Relaxed crystal structures

BaNiO3 (Pm-3m), relaxed in r2SCAN+U:
{"group": "Pm-3m", "cell": {"a": 3.966}, "sites": [["Ba", "1a", 0, 0, 0], ["Ni", "1b", 0.5, 0.5, 0.5], ["O", "3c", 0, 0.5, 0.5]]}

Ba3NiO4 (I4/mmm), relaxed in r2SCAN+U:
{"group": "I4/mmm", "cell": {"a": 7.639, "c": 10.534}, "sites": [["Ba", "4c", 0, 0.5, 0], ["Ba", "8f", 0.25, 0.25, 0.25], ["Ni", "2a", 0, 0, 0], ["Ni", "2b", 0, 0, 0.5], ["O", "4d", 0, 0.5, 0.25], ["O", "4e", 0, 0, 0.1656], ["O", "8h", 0.3066, 0.3066, 0]]}

BaNi2ThO6 (Fm-3m), relaxed in r2SCAN+U:
{"group": "Fm-3m", "cell": {"a": 7.716}, "sites": [["Ba", "4a", 0, 0, 0], ["Th", "4b", 0.5, 0.5, 0.5], ["Ni", "8c", 0.25, 0.25, 0.25], ["O", "24d", 0, 0.25, 0.25]]}

Ba2BiNiO6 (Fm-3m), relaxed in r2SCAN+U:
{"group": "Fm-3m", "cell": {"a": 8.214}, "sites": [["Ba", "8c", 0.25, 0.25, 0.25], ["Ni", "4a", 0, 0, 0], ["Bi", "4b", 0.5, 0.5, 0.5], ["O", "24e", 0.2449, 0, 0]]}
